Relaxed structures from a DFT study of the recoil ejection of Cl from the surface of Si(100)-(2×1), with one OH and one H on each dimer, and every OH on the same side of the row, then modified (OH replaced by Cl: 2.5 per nm²)

They can include metastable forms, forms that only their symmetry keeps from distorting, and reference structures, such as a clean host or a free molecule. Many lattices were held, and may come from another functional. Learned potentials proposed many of the starting structures, and made any amorphous part.

A slab (3 Cl, 21 H, 1 O and 56 Si atoms), relaxed in r2SCAN with the first 32 atoms held:
81
Lattice="10.8715 0 0 0 10.8715 0 0 0 25" pbc="T T F"
H 0.806 0.806 2.006
H 6.239 0.804 2
H 1.912 1.912 2.006
H 7.35 1.914 2
H 3.524 3.524 2.006
H 8.957 3.522 2
H 4.63 4.63 2.006
H 10.068 4.632 2
H 0.804 6.239 2
H 6.242 6.242 2.006
H 7.348 7.348 2.006
H 1.914 7.35 2
H 3.522 8.957 2
H 8.959 8.959 2.006
H 4.632 10.068 2
H 10.066 10.066 2.006
Si 0 0 2.928
Si 5.436 0 2.928
Si 2.718 2.718 2.928
Si 8.154 2.718 2.928
Si 0 5.436 2.928
Si 5.436 5.436 2.928
Si 2.718 8.154 2.928
Si 8.154 8.154 2.928
Si 4.077 1.359 4.287
Si 9.513 1.359 4.287
Si 1.359 4.077 4.287
Si 6.795 4.077 4.287
Si 4.077 6.795 4.287
Si 9.513 6.795 4.287
Si 1.359 9.513 4.287
Si 6.795 9.513 4.287
Si 8.134 0.022 5.643
Si 5.457 2.694 5.642
Si 10.848 2.743 5.643
Si 8.175 5.414 5.643
Si 2.693 5.461 5.642
Si 0.022 8.133 5.642
Si 5.415 8.171 5.643
Si 2.743 10.85 5.642
Si 1.36 1.362 6.915
Si 4.077 4.081 6.913
Si 6.795 6.79 6.926
Si 9.514 9.512 6.923
Si 6.797 1.358 7.08
Si 9.51 4.079 7.082
Si 1.356 6.797 7.081
Si 4.079 9.509 7.077
Si 0.009 0.003 8.237
Si 2.712 2.73 8.231
Si 5.434 5.424 8.245
Si 8.152 8.155 8.24
Si 8.15 2.722 8.482
Si 10.856 5.451 8.481
Si 2.719 8.153 8.479
Si 5.446 10.859 8.473
Si 9.576 1.278 9.716
Si 4.02 1.437 9.692
Si 1.42 4.024 9.719
Si 6.725 4.148 9.743
Si 4.155 6.727 9.722
Si 9.429 6.878 9.738
Si 6.873 9.434 9.736
Si 1.281 9.574 9.731
Si 2.224 0.52 10.891
Si 0.499 2.216 10.91
Si 3.234 4.924 10.918
Si 4.944 3.203 10.955
Si 7.644 5.944 10.962
Si 5.94 7.646 10.957
Si 10.362 8.664 10.962
Si 8.66 10.368 10.957
H 5.551 8.029 12.343
H 10.747 8.285 12.35
H 8.283 10.761 12.343
H 8.028 5.569 12.351
O 5.414 2.796 12.484
Cl 2.793 0.082 12.851
Cl 10.852 2.684 12.859
Cl 2.743 5.453 12.865
H 4.793 2.289 13.021
